Relaxed surfaces of BaY2F8 (C2/m)

Miller indices refer to the conventional cell with roughly a = 7.0 Å, b = 10.5 Å, c = 4.3 Å, beta = 99.7°. A slab's termination, or an adsorbate's site, needn't be the most stable one. Unless it was free, the lattice is the bulk crystal's, which may come from another functional.

A (11-1) slab (3 Ba, 24 F and 6 Y atoms), relaxed in r2SCAN:
33
Lattice="6.3027 0 0 -2.8436 6.6887 0 0 0 26.8714" pbc="T T F"
F 1.125 5.454 8.225
F 4.894 1.885 8.879
F 1.551 2.206 9.001
F 4.251 4.282 9.008
Y 0.146 3.942 9.272
Ba 3.319 6.562 9.798
Y 3.356 2.551 10.395
F 2.019 4.299 10.473
F -0.478 5.633 10.625
F -0.744 2.985 11.027
F 4.226 0.735 11.458
F 1.728 1.41 11.539
F -2.5 6.09 12.53
F 3.517 3.24 12.571
Y -0.212 6.326 12.748
F 0.992 4.428 12.878
Ba -0.405 2.168 13.436
F 1.656 6.597 13.993
Y 2.861 4.699 14.124
F 1.975 1.096 14.3
F -1.154 4.935 14.341
F 3.765 2.926 15.332
F 1.266 3.602 15.413
F -0.067 1.351 15.844
F 3.127 5.392 16.247
F 3.473 0.038 16.398
Y 2.136 1.785 16.476
Ba -0.671 4.464 17.073
Y 5.346 0.395 17.599
F 1.242 0.054 17.863
F 3.942 2.131 17.87
F 0.598 2.451 17.993
F 1.523 5.572 18.647
